Relaxed structures: P21/m Ir4Si5(001) on I-42m Cu2CdGeTe4(001)

5 cells of Ir4Si5(001) on 3 of Cu2CdGeTe4(001), with [100] along [100]; the film is strained by +4.4% and +2.2% in the plane and −1.5% along its normal. The learned potential PET-MAD placed the film on the substrate, for up to three pairs of terminations. DFT then relaxed up to 6 Å on each side of the interface, with the rest of the substrate held and the rest of the film rigid, and the same atoms of each slab alone.

The interface (12 Cd, 24 Cu, 12 Ge, 40 Ir, 50 Si and 48 Te atoms), relaxed in r2SCAN+rVV10:
186
Lattice="6.1527 0 0 0 18.458 0 0 0 48" pbc="T T F"
Cu 3.08 0.031 6.905
Te 4.927 1.585 6.945
Te 1.264 4.595 6.947
Cu 3.08 6.184 6.905
Te 4.927 7.737 6.945
Te 1.264 10.747 6.947
Cu 3.08 12.336 6.905
Te 4.927 13.89 6.945
Te 1.264 16.9 6.947
Cd 3.074 3.067 8.52
Cd 3.074 9.22 8.52
Cd 3.074 15.372 8.52
Ge 6.15 6.15 8.636
Ge 6.15 12.302 8.636
Ge 6.15 18.455 8.636
Te 1.471 1.457 10.246
Te 4.674 4.692 10.244
Te 1.471 7.609 10.246
Te 4.674 10.845 10.244
Te 1.471 13.762 10.246
Te 4.674 16.998 10.244
Cu 3.076 0 11.578
Cu 0 3.076 11.578
Cu 3.076 6.153 11.578
Cu 0 9.229 11.578
Cu 3.076 12.305 11.578
Cu 0 15.382 11.578
Te 4.527 1.626 12.919
Te 1.626 4.527 12.919
Te 4.527 7.779 12.919
Te 1.626 10.679 12.919
Te 4.527 13.931 12.919
Te 1.626 16.832 12.919
Cd 0 0 14.562
Ge 3.076 3.076 14.562
Cd 0 6.153 14.562
Ge 3.076 9.229 14.562
Cd 0 12.305 14.562
Ge 3.076 15.382 14.562
Te 1.626 1.626 16.206
Te 4.527 4.527 16.206
Te 1.626 7.779 16.206
Te 4.527 10.679 16.206
Te 1.626 13.931 16.206
Te 4.527 16.832 16.206
Cu 3.076 0 17.547
Cu 0 3.076 17.547
Cu 3.076 6.153 17.547
Cu 0 9.229 17.547
Cu 3.076 12.305 17.547
Cu 0 15.382 17.547
Te 4.702 1.45 18.887
Te 1.45 4.702 18.887
Te 4.702 7.603 18.887
Te 1.45 10.855 18.887
Te 4.702 13.756 18.887
Te 1.45 17.008 18.887
Ge 0 0 20.532
Cd 3.076 3.076 20.532
Ge 0 6.153 20.532
Cd 3.076 9.229 20.532
Ge 0 12.305 20.532
Cd 3.076 15.382 20.532
Te 1.45 1.45 22.175
Te 4.702 4.702 22.175
Te 1.45 7.603 22.175
Te 4.702 10.855 22.175
Te 1.45 13.756 22.175
Te 4.702 17.008 22.175
Cu 3.076 0 23.516
Cu 0 3.076 23.516
Cu 3.076 6.153 23.516
Cu 0 9.229 23.516
Cu 3.076 12.305 23.516
Cu 0 15.382 23.516
Te 1.674 10.641 24.805
Te 4.457 14.022 24.824
Te 4.512 1.607 24.881
Te 1.588 4.559 24.854
Te 4.595 7.729 24.904
Te 1.577 16.869 24.892
Cd 6.141 12.353 26.245
Ge 3.461 3.51 26.419
Cd 5.505 5.42 26.384
Ge 3.239 9.337 26.485
Cd 0.094 0.138 26.563
Ge 3.148 15.545 26.577
Te 1.643 2.176 27.963
Te 1.687 13.77 27.991
Te 1.953 7.686 28.075
Te 4.847 10.658 28.094
Te 4.824 16.747 28.449
Te 5.335 5.84 29.24
Cu 5.937 8.697 29.275
Cu 0.26 3.457 29.62
Cu 0.251 15.061 29.609
Si 2.683 1.722 30.348
Si 1.958 9.282 30.287
Si 2.728 12.948 30.342
Si 2.114 16.507 30.296
Si 2.622 5.437 30.504
Ir 3.577 7.56 30.511
Ir 3.703 10.806 30.545
Ir 3.772 18.117 30.595
Ir 4.063 3.654 30.673
Ir 3.923 15.01 30.701
Ir 0.563 1.856 31.645
Ir 0.571 5.266 31.581
Ir 0.562 12.989 31.592
Ir 0.101 9.333 31.745
Ir 0.227 16.526 31.724
Si 1.689 7.395 32.027
Si 2.123 3.537 32.099
Si 1.864 11.062 32.056
Si 1.981 14.76 32.083
Si 1.852 18.37 32.05
Si 4.425 7.41 32.745
Si 4.513 10.997 32.785
Si 4.558 18.38 32.785
Si 4.665 3.611 32.927
Si 4.614 14.707 32.883
Si 1.323 1.765 33.83
Si 1.304 5.451 33.788
Si 1.246 9.207 33.808
Si 1.28 12.881 33.795
Si 1.292 16.559 33.825
Ir 5.106 5.561 34.303
Ir 2.582 7.352 34.322
Ir 5.11 12.843 34.337
Ir 5.138 1.735 34.353
Ir 2.675 3.613 34.393
Ir 5.089 9.167 34.386
Ir 2.615 11.032 34.353
Ir 2.638 14.715 34.367
Ir 5.133 16.577 34.391
Ir 2.656 18.378 34.357
Si 0.289 3.638 35.495
Si 0.289 7.33 35.495
Si 0.289 11.021 35.495
Si 0.289 14.713 35.495
Si 0.289 18.405 35.495
Si 3.474 1.778 36.187
Si 3.474 5.469 36.187
Si 3.474 9.161 36.187
Si 3.474 12.852 36.187
Si 3.474 16.544 36.187
Ir 5.779 1.785 37.088
Ir 2.141 3.627 37.083
Ir 5.779 5.477 37.088
Ir 2.141 7.319 37.083
Ir 5.779 9.168 37.088
Ir 2.141 11.011 37.083
Ir 5.779 12.86 37.088
Ir 2.141 14.702 37.083
Ir 5.779 16.552 37.088
Ir 2.141 18.394 37.083
Si 4.455 3.63 38.006
Si 4.455 7.321 38.006
Si 4.455 11.013 38.006
Si 4.455 14.705 38.006
Si 4.455 18.396 38.006
Si 1.436 1.783 38.7
Si 1.436 5.474 38.7
Si 1.436 9.166 38.7
Si 1.436 12.858 38.7
Si 1.436 16.549 38.7
Ir 5.288 1.783 39.791
Ir 2.727 3.628 39.827
Ir 5.288 5.474 39.791
Ir 2.727 7.319 39.827
Ir 5.288 9.166 39.791
Ir 2.727 11.011 39.827
Ir 5.288 12.858 39.791
Ir 2.727 14.703 39.827
Ir 5.288 16.549 39.791
Ir 2.727 18.394 39.827
Si 0.412 3.631 40.406
Si 0.412 7.322 40.406
Si 0.412 11.014 40.406
Si 0.412 14.706 40.406
Si 0.412 18.397 40.406
Si 3.371 1.783 41.138
Si 3.371 5.475 41.138
Si 3.371 9.167 41.138
Si 3.371 12.858 41.138
Si 3.371 16.55 41.138

The strained slab of P21/m Ir4Si5(001) alone (40 Ir and 50 Si atoms), relaxed in r2SCAN+rVV10:
90
Lattice="6.1527 0 0 0 18.458 0 0 0 24" pbc="T T F"
Si 2.012 9.198 6.511
Si 2.01 16.567 6.51
Si 2.458 1.748 6.699
Si 2.453 5.559 6.697
Si 2.694 12.883 6.808
Ir 3.768 3.655 6.978
Ir 3.642 7.568 6.969
Ir 3.697 10.766 6.993
Ir 3.695 15 6.992
Ir 3.643 18.194 6.97
Ir 0.426 1.842 8.037
Ir 0.423 5.465 8.038
Ir 0.178 9.218 8.049
Ir 0.523 12.882 8.012
Ir 0.177 16.548 8.049
Si 1.906 3.654 8.377
Si 1.772 7.402 8.367
Si 1.834 10.974 8.372
Si 1.833 14.791 8.372
Si 1.773 18.362 8.367
Si 4.657 3.654 9.149
Si 4.589 7.367 9.095
Si 4.607 11.026 9.13
Si 4.607 14.739 9.129
Si 4.589 18.397 9.095
Si 1.267 9.194 10.139
Si 1.267 16.571 10.139
Si 1.32 1.804 10.155
Si 1.319 5.503 10.155
Si 1.319 12.883 10.151
Ir 2.639 7.366 10.645
Ir 2.639 18.399 10.645
Ir 5.129 1.78 10.679
Ir 2.669 3.653 10.658
Ir 5.129 5.527 10.679
Ir 5.116 9.182 10.716
Ir 2.641 11.02 10.656
Ir 5.12 12.883 10.663
Ir 2.641 14.746 10.655
Ir 5.116 16.582 10.716
Si 0.287 3.655 11.811
Si 0.287 7.347 11.811
Si 0.287 11.038 11.811
Si 0.287 14.73 11.811
Si 0.287 18.422 11.811
Si 3.471 1.794 12.504
Si 3.471 5.486 12.504
Si 3.471 9.178 12.504
Si 3.471 12.869 12.504
Si 3.471 16.561 12.504
Ir 5.777 1.802 13.405
Ir 2.139 3.644 13.4
Ir 5.777 5.494 13.405
Ir 2.139 7.336 13.4
Ir 5.777 9.185 13.405
Ir 2.139 11.027 13.4
Ir 5.777 12.877 13.405
Ir 2.139 14.719 13.4
Ir 5.777 16.569 13.405
Ir 2.139 18.411 13.4
Si 4.452 3.647 14.323
Si 4.452 7.338 14.323
Si 4.452 11.03 14.323
Si 4.452 14.722 14.323
Si 4.452 18.413 14.323
Si 1.434 1.8 15.017
Si 1.434 5.491 15.017
Si 1.434 9.183 15.017
Si 1.434 12.875 15.017
Si 1.434 16.566 15.017
Ir 5.286 1.8 16.108
Ir 2.725 3.645 16.144
Ir 5.286 5.492 16.108
Ir 2.725 7.336 16.144
Ir 5.286 9.183 16.108
Ir 2.725 11.028 16.144
Ir 5.286 12.875 16.108
Ir 2.725 14.72 16.144
Ir 5.286 16.566 16.108
Ir 2.725 18.411 16.144
Si 0.41 3.648 16.723
Si 0.41 7.339 16.723
Si 0.41 11.031 16.723
Si 0.41 14.723 16.723
Si 0.41 18.414 16.723
Si 3.369 1.8 17.455
Si 3.369 5.492 17.455
Si 3.369 9.184 17.455
Si 3.369 12.875 17.455
Si 3.369 16.567 17.455

The interface (12 Cd, 24 Cu, 12 Ge, 40 Ir, 50 Si and 48 Te atoms), relaxed in r2SCAN+rVV10:
186
Lattice="6.1527 0 0 0 18.458 0 0 0 48" pbc="T T F"
Cu 3.08 0.031 7.016
Cu 3.08 6.184 7.016
Cu 3.08 12.336 7.016
Te 4.927 1.585 7.056
Te 1.264 4.595 7.058
Te 4.927 7.737 7.056
Te 1.264 10.747 7.058
Te 4.927 13.89 7.056
Te 1.264 16.9 7.058
Cd 3.074 3.067 8.631
Cd 3.074 9.22 8.631
Cd 3.074 15.372 8.631
Ge 6.15 6.15 8.747
Ge 6.15 12.302 8.747
Ge 6.15 18.455 8.747
Te 1.471 1.457 10.357
Te 4.674 4.692 10.355
Te 1.471 7.609 10.357
Te 4.674 10.845 10.355
Te 1.471 13.762 10.357
Te 4.674 16.998 10.355
Cu 3.076 0 11.689
Cu 0 3.076 11.689
Cu 3.076 6.153 11.689
Cu 0 9.229 11.689
Cu 3.076 12.305 11.689
Cu 0 15.382 11.689
Te 4.527 1.626 13.03
Te 1.626 4.527 13.03
Te 4.527 7.779 13.03
Te 1.626 10.679 13.03
Te 4.527 13.931 13.03
Te 1.626 16.832 13.03
Cd 0 0 14.674
Ge 3.076 3.076 14.674
Cd 0 6.153 14.674
Ge 3.076 9.229 14.674
Cd 0 12.305 14.674
Ge 3.076 15.382 14.674
Te 1.626 1.626 16.318
Te 4.527 4.527 16.318
Te 1.626 7.779 16.318
Te 4.527 10.679 16.318
Te 1.626 13.931 16.318
Te 4.527 16.832 16.318
Cu 3.076 0 17.658
Cu 0 3.076 17.658
Cu 3.076 6.153 17.658
Cu 0 9.229 17.658
Cu 3.076 12.305 17.658
Cu 0 15.382 17.658
Te 4.702 1.45 18.999
Te 1.45 4.702 18.999
Te 4.702 7.603 18.999
Te 1.45 10.855 18.999
Te 4.702 13.756 18.999
Te 1.45 17.008 18.999
Ge 0 0 20.643
Cd 3.076 3.076 20.643
Ge 0 6.153 20.643
Cd 3.076 9.229 20.643
Ge 0 12.305 20.643
Cd 3.076 15.382 20.643
Te 1.45 1.45 22.287
Te 4.702 4.702 22.287
Te 1.45 7.603 22.287
Te 4.702 10.855 22.287
Te 1.45 13.756 22.287
Te 4.702 17.008 22.287
Cu 3.076 0 23.627
Cu 0 3.076 23.627
Cu 3.076 6.153 23.627
Cu 0 9.229 23.627
Cu 3.076 12.305 23.627
Cu 0 15.382 23.627
Te 1.706 10.643 24.925
Te 4.531 1.544 24.968
Te 1.754 4.424 25.005
Te 4.571 7.716 24.994
Te 4.489 13.96 24.973
Te 1.722 16.711 25.022
Cd 0.075 12.345 26.41
Cd 0.103 18.401 26.503
Cd 0.141 6.04 26.554
Ge 3.202 9.302 26.661
Ge 3.468 3.211 26.789
Ge 3.471 15.621 26.838
Te 1.276 2.08 27.956
Te 1.135 8.341 28.036
Te 1.516 14.116 28.222
Te 4.255 11.19 28.285
Te 4.021 5.538 28.775
Te 5.303 17.309 29.106
Cu 0.338 10.521 29.214
Cu 5.614 3.336 29.292
Cu 5.461 14.714 29.446
Ir 1.766 1.429 30.512
Ir 2.018 4.729 30.503
Ir 1.663 12.618 30.516
Ir 1.66 15.827 30.469
Si 3.699 3.018 30.641
Ir 1.648 8.645 30.559
Si 3.549 14.266 30.624
Si 3.069 17.849 30.551
Si 3.076 10.639 30.669
Si 3.224 6.873 30.78
Si 0.197 3.185 31.535
Si 0.154 10.636 31.512
Si 0.198 18.022 31.494
Si 0.235 6.974 31.672
Si 0.109 14.259 31.661
Si 2.962 16.095 32.416
Si 3.045 1.328 32.465
Si 3.062 4.981 32.518
Si 2.988 8.774 32.498
Si 2.975 12.493 32.461
Ir 4.347 6.92 32.916
Ir 4.322 10.63 32.85
Ir 4.334 17.922 32.878
Ir 4.412 3.164 33.008
Ir 4.316 14.301 33.012
Ir 0.715 1.356 33.113
Ir 0.71 5.045 33.062
Ir 0.658 12.404 33.129
Ir 0.663 16.184 33.097
Ir 0.663 8.847 33.158
Si 2.039 17.965 34.15
Si 2.029 3.18 34.165
Si 1.982 6.909 34.176
Si 2.037 10.62 34.182
Si 1.977 14.299 34.174
Si 5.176 1.349 34.874
Si 5.181 5.052 34.861
Si 5.16 8.751 34.901
Si 5.158 12.438 34.895
Si 5.158 16.139 34.866
Ir 3.838 3.208 35.742
Ir 3.838 6.9 35.742
Ir 3.838 10.591 35.742
Ir 3.838 14.283 35.742
Ir 3.838 17.975 35.742
Ir 1.319 1.357 35.796
Ir 1.319 5.049 35.796
Ir 1.319 8.741 35.796
Ir 1.319 12.432 35.796
Ir 1.319 16.124 35.796
Si 0.004 3.205 36.653
Si 0.004 6.896 36.653
Si 0.004 10.588 36.653
Si 0.004 14.279 36.653
Si 0.004 17.971 36.653
Si 3.19 1.361 37.345
Si 3.19 5.053 37.345
Si 3.19 8.745 37.345
Si 3.19 12.436 37.345
Si 3.19 16.128 37.345
Ir 4.527 3.206 38.4
Ir 4.527 6.897 38.4
Ir 4.527 10.589 38.4
Ir 4.527 14.281 38.4
Ir 4.527 17.972 38.4
Ir 0.802 1.361 38.612
Ir 0.802 5.053 38.612
Ir 0.802 8.745 38.612
Ir 0.802 12.436 38.612
Ir 0.802 16.128 38.612
Si 2.164 3.206 39.004
Si 2.164 6.898 39.004
Si 2.164 10.589 39.004
Si 2.164 14.281 39.004
Si 2.164 17.973 39.004
Si 4.938 1.358 39.992
Si 4.938 5.05 39.992
Si 4.938 8.741 39.992
Si 4.938 12.433 39.992
Si 4.938 16.124 39.992
Si 1.932 1.359 40.817
Si 1.932 5.051 40.817
Si 1.932 8.743 40.817
Si 1.932 12.434 40.817
Si 1.932 16.126 40.817
Ir 3.366 3.206 40.942
Ir 3.366 6.898 40.942
Ir 3.366 10.589 40.942
Ir 3.366 14.281 40.942
Ir 3.366 17.973 40.942

The strained slab of P21/m Ir4Si5(001) alone (40 Ir and 50 Si atoms), relaxed in r2SCAN+rVV10:
90
Lattice="6.1527 0 0 0 18.458 0 0 0 24" pbc="T T F"
Ir 1.803 1.245 6.827
Ir 1.802 4.942 6.825
Ir 1.805 8.632 6.829
Ir 1.806 12.32 6.827
Ir 1.805 16.013 6.827
Si 3.238 3.094 6.926
Si 3.243 6.787 6.927
Si 3.248 10.479 6.929
Si 3.24 14.167 6.93
Si 3.243 17.86 6.926
Si 0.243 3.095 7.705
Si 0.241 6.788 7.699
Si 0.245 10.476 7.706
Si 0.248 14.168 7.706
Si 0.245 17.862 7.709
Si 3.042 1.248 8.732
Si 3.042 4.942 8.731
Si 3.041 8.629 8.737
Si 3.043 12.322 8.736
Si 3.043 16.016 8.734
Ir 4.401 3.096 9.134
Ir 4.404 6.785 9.135
Ir 4.404 10.475 9.136
Ir 4.404 14.169 9.131
Ir 4.403 17.862 9.136
Ir 0.693 1.254 9.383
Ir 0.695 4.939 9.383
Ir 0.694 8.627 9.384
Ir 0.695 12.322 9.384
Ir 0.695 16.018 9.383
Si 2.032 3.096 10.396
Si 2.031 6.783 10.398
Si 2.028 10.475 10.4
Si 2.03 14.17 10.4
Si 2.03 17.863 10.399
Si 5.191 1.25 11.109
Si 5.192 4.941 11.11
Si 5.191 8.633 11.11
Si 5.191 12.324 11.109
Si 5.191 16.016 11.109
Ir 1.348 1.245 12.035
Ir 3.867 3.096 11.982
Ir 1.348 4.937 12.035
Ir 3.867 6.788 11.982
Ir 1.348 8.629 12.035
Ir 3.867 10.479 11.982
Ir 1.348 12.32 12.035
Ir 3.867 14.171 11.982
Ir 1.348 16.012 12.035
Ir 3.867 17.863 11.982
Si 0.033 3.093 12.892
Si 0.033 6.784 12.892
Si 0.033 10.476 12.892
Si 0.033 14.167 12.892
Si 0.033 17.859 12.892
Si 3.219 1.249 13.584
Si 3.219 4.941 13.584
Si 3.219 8.633 13.584
Si 3.219 12.324 13.584
Si 3.219 16.016 13.584
Ir 4.556 3.094 14.64
Ir 4.556 6.785 14.64
Ir 4.556 10.477 14.64
Ir 4.556 14.169 14.64
Ir 4.556 17.86 14.64
Ir 0.831 1.249 14.852
Ir 0.831 4.941 14.852
Ir 0.831 8.633 14.852
Ir 0.831 12.324 14.852
Ir 0.831 16.016 14.852
Si 2.193 3.094 15.243
Si 2.193 6.786 15.243
Si 2.193 10.477 15.243
Si 2.193 14.169 15.243
Si 2.193 17.861 15.243
Si 4.967 1.246 16.232
Si 4.967 4.938 16.232
Si 4.967 8.629 16.232
Si 4.967 12.321 16.232
Si 4.967 16.012 16.232
Si 1.961 1.247 17.057
Si 1.961 4.939 17.057
Si 1.961 8.631 17.057
Si 1.961 12.322 17.057
Si 1.961 16.014 17.057
Ir 3.395 3.094 17.181
Ir 3.395 6.786 17.181
Ir 3.395 10.477 17.181
Ir 3.395 14.169 17.181
Ir 3.395 17.861 17.181

The interface (12 Cd, 24 Cu, 12 Ge, 40 Ir, 50 Si and 48 Te atoms), relaxed in r2SCAN+rVV10:
186
Lattice="6.1527 0 0 0 18.458 0 0 0 48" pbc="T T F"
Cu 3.08 0.031 6.792
Te 4.927 1.585 6.833
Te 1.264 4.595 6.834
Cu 3.08 6.184 6.792
Te 4.927 7.737 6.833
Te 1.264 10.747 6.834
Cu 3.08 12.336 6.792
Te 4.927 13.89 6.833
Te 1.264 16.9 6.834
Cd 3.074 3.067 8.408
Cd 3.074 9.22 8.408
Cd 3.074 15.372 8.408
Ge 6.15 6.15 8.524
Ge 6.15 12.302 8.524
Ge 6.15 18.455 8.524
Te 1.471 1.457 10.133
Te 4.674 4.692 10.131
Te 1.471 7.609 10.133
Te 4.674 10.845 10.131
Te 1.471 13.762 10.133
Te 4.674 16.998 10.131
Cu 3.076 0 11.466
Cu 0 3.076 11.466
Cu 3.076 6.153 11.466
Cu 0 9.229 11.466
Cu 3.076 12.305 11.466
Cu 0 15.382 11.466
Te 4.527 1.626 12.806
Te 1.626 4.527 12.806
Te 4.527 7.779 12.806
Te 1.626 10.679 12.806
Te 4.527 13.931 12.806
Te 1.626 16.832 12.806
Cd 0 0 14.45
Ge 3.076 3.076 14.45
Cd 0 6.153 14.45
Ge 3.076 9.229 14.45
Cd 0 12.305 14.45
Ge 3.076 15.382 14.45
Te 1.626 1.626 16.094
Te 4.527 4.527 16.094
Te 1.626 7.779 16.094
Te 4.527 10.679 16.094
Te 1.626 13.931 16.094
Te 4.527 16.832 16.094
Cu 3.076 0 17.435
Cu 0 3.076 17.435
Cu 3.076 6.153 17.435
Cu 0 9.229 17.435
Cu 3.076 12.305 17.435
Cu 0 15.382 17.435
Te 4.702 1.45 18.775
Te 1.45 4.702 18.775
Te 4.702 7.603 18.775
Te 1.45 10.855 18.775
Te 4.702 13.756 18.775
Te 1.45 17.008 18.775
Ge 0 0 20.419
Cd 3.076 3.076 20.419
Ge 0 6.153 20.419
Cd 3.076 9.229 20.419
Ge 0 12.305 20.419
Cd 3.076 15.382 20.419
Te 1.45 1.45 22.063
Te 4.702 4.702 22.063
Te 1.45 7.603 22.063
Te 4.702 10.855 22.063
Te 1.45 13.756 22.063
Te 4.702 17.008 22.063
Cu 3.076 0 23.404
Cu 0 3.076 23.404
Cu 3.076 6.153 23.404
Cu 0 9.229 23.404
Cu 3.076 12.305 23.404
Cu 0 15.382 23.404
Te 4.528 1.626 24.705
Te 1.653 16.821 24.654
Te 1.625 4.504 24.762
Te 4.526 7.793 24.778
Te 1.59 10.712 24.773
Te 4.559 13.897 24.754
Cd 6.087 18.324 26.235
Ge 3.126 15.448 26.321
Ge 3.041 2.971 26.441
Cd 5.958 5.905 26.371
Ge 3.112 9.309 26.429
Cd 5.983 12.152 26.468
Te 1.453 7.854 27.926
Te 1.583 14.05 27.926
Te 1.403 1.466 28.045
Te 4.412 16.984 28.001
Te 4.274 4.554 28.183
Te 4.426 10.652 28.27
Cu 0.092 3.305 29.265
Cu 5.996 15.48 29.288
Cu 0.739 9.462 29.864
Si 2.04 0.285 30.427
Si 2.138 3.852 30.398
Si 2.116 7.478 30.43
Si 2.082 14.921 30.431
Si 2.181 11.259 30.47
Si 5.042 2.023 31.147
Si 5.007 16.809 31.083
Si 5.034 5.726 31.155
Si 4.949 9.39 31.197
Si 5.018 13.099 31.197
Ir 0.138 11.244 31.728
Ir 2.701 16.822 31.69
Ir 0.139 0.166 31.77
Ir 2.755 2.045 31.8
Ir 0.184 3.887 31.777
Ir 2.729 5.692 31.773
Ir 0.149 7.575 31.761
Ir 2.686 9.35 31.777
Ir 2.728 13.104 31.771
Ir 0.141 14.946 31.775
Si 4.024 0.175 32.876
Si 4.053 3.871 32.884
Si 4.021 7.532 32.911
Si 3.996 11.245 32.91
Si 4.013 14.993 32.871
Si 1.011 2.025 33.6
Si 1.012 5.707 33.588
Si 1.003 9.403 33.622
Si 1.001 13.119 33.583
Si 1.007 16.804 33.568
Ir 5.829 0.176 34.479
Ir 3.318 2.027 34.511
Ir 5.838 3.875 34.48
Ir 3.324 5.712 34.504
Ir 5.839 7.555 34.475
Ir 3.323 9.406 34.501
Ir 5.84 11.264 34.455
Ir 3.314 13.115 34.498
Ir 5.826 14.961 34.473
Ir 3.313 16.798 34.475
Si 1.979 0.183 35.386
Si 1.986 3.868 35.396
Si 1.986 7.556 35.398
Si 1.991 11.266 35.393
Si 1.974 14.959 35.383
Si 5.157 2.029 36.092
Si 5.157 5.72 36.092
Si 5.157 9.412 36.092
Si 5.157 13.103 36.092
Si 5.157 16.795 36.092
Ir 0.308 0.186 37.197
Ir 2.786 2.028 37.248
Ir 0.308 3.877 37.197
Ir 2.786 5.72 37.248
Ir 0.308 7.569 37.197
Ir 2.786 9.411 37.248
Ir 0.308 11.261 37.197
Ir 2.786 13.103 37.248
Ir 0.308 14.952 37.197
Ir 2.786 16.795 37.248
Si 4.133 0.183 37.757
Si 4.133 3.875 37.757
Si 4.133 7.566 37.757
Si 4.133 11.258 37.757
Si 4.133 14.95 37.757
Si 0.826 2.032 38.771
Si 0.826 5.724 38.771
Si 0.826 9.415 38.771
Si 0.826 13.107 38.771
Si 0.826 16.799 38.771
Si 3.64 2.031 39.532
Si 3.64 5.723 39.532
Si 3.64 9.414 39.532
Si 3.64 13.106 39.532
Si 3.64 16.798 39.532
Ir 5.131 0.184 39.86
Ir 5.131 3.876 39.86
Ir 5.131 7.568 39.86
Ir 5.131 11.259 39.86
Ir 5.131 14.951 39.86
Ir 1.749 2.035 40.917
Ir 1.749 5.726 40.917
Ir 1.749 9.418 40.917
Ir 1.749 13.11 40.917
Ir 1.749 16.801 40.917
Si 3.138 0.19 41.247
Si 3.138 3.881 41.247
Si 3.138 7.573 41.247
Si 3.138 11.265 41.247
Si 3.138 14.956 41.247

The strained slab of P21/m Ir4Si5(001) alone (40 Ir and 50 Si atoms), relaxed in r2SCAN+rVV10:
90
Lattice="6.1527 0 0 0 18.458 0 0 0 24" pbc="T T F"
Si 2.05 0.2 6.68
Si 2.05 3.891 6.681
Si 2.05 7.583 6.681
Si 2.05 11.274 6.68
Si 2.05 14.966 6.681
Si 5.018 2.045 7.335
Si 5.018 5.737 7.335
Si 5.018 9.429 7.335
Si 5.018 13.12 7.335
Si 5.018 16.812 7.335
Ir 0.123 0.199 7.933
Ir 2.716 2.045 7.902
Ir 0.123 3.891 7.933
Ir 2.715 5.737 7.902
Ir 0.123 7.582 7.933
Ir 2.716 9.429 7.902
Ir 0.123 11.274 7.933
Ir 2.715 13.12 7.902
Ir 0.123 14.966 7.933
Ir 2.715 16.812 7.902
Si 4.001 0.2 9.064
Si 4.001 3.891 9.064
Si 4.001 7.583 9.064
Si 4.002 11.275 9.064
Si 4.001 14.966 9.064
Si 0.985 2.045 9.751
Si 0.985 5.737 9.751
Si 0.985 9.429 9.751
Si 0.985 13.12 9.751
Si 0.985 16.812 9.751
Ir 5.811 0.2 10.637
Ir 3.293 2.046 10.649
Ir 5.811 3.891 10.637
Ir 3.293 5.737 10.649
Ir 5.811 7.583 10.637
Ir 3.293 9.429 10.649
Ir 5.812 11.274 10.637
Ir 3.293 13.121 10.649
Ir 5.811 14.966 10.637
Ir 3.293 16.812 10.649
Si 1.961 0.2 11.558
Si 1.961 3.892 11.558
Si 1.961 7.583 11.558
Si 1.961 11.275 11.558
Si 1.961 14.966 11.558
Si 5.132 2.046 12.252
Si 5.132 5.737 12.252
Si 5.132 9.429 12.252
Si 5.132 13.12 12.252
Si 5.132 16.812 12.252
Ir 0.284 0.203 13.357
Ir 2.761 2.045 13.408
Ir 0.284 3.894 13.357
Ir 2.761 5.737 13.408
Ir 0.284 7.586 13.357
Ir 2.761 9.428 13.408
Ir 0.284 11.278 13.357
Ir 2.761 13.12 13.408
Ir 0.284 14.969 13.357
Ir 2.761 16.812 13.408
Si 4.108 0.2 13.917
Si 4.108 3.892 13.917
Si 4.108 7.584 13.917
Si 4.108 11.275 13.917
Si 4.108 14.967 13.917
Si 0.801 2.049 14.932
Si 0.801 5.741 14.932
Si 0.801 9.432 14.932
Si 0.801 13.124 14.932
Si 0.801 16.816 14.932
Si 3.615 2.048 15.692
Si 3.615 5.74 15.692
Si 3.615 9.431 15.692
Si 3.615 13.123 15.692
Si 3.615 16.815 15.692
Ir 5.106 0.202 16.02
Ir 5.106 3.893 16.02
Ir 5.106 7.585 16.02
Ir 5.106 11.276 16.02
Ir 5.106 14.968 16.02
Ir 1.724 2.052 17.077
Ir 1.724 5.744 17.077
Ir 1.724 9.435 17.077
Ir 1.724 13.127 17.077
Ir 1.724 16.818 17.077
Si 3.113 0.207 17.407
Si 3.113 3.899 17.407
Si 3.113 7.59 17.407
Si 3.113 11.282 17.407
Si 3.113 14.973 17.407
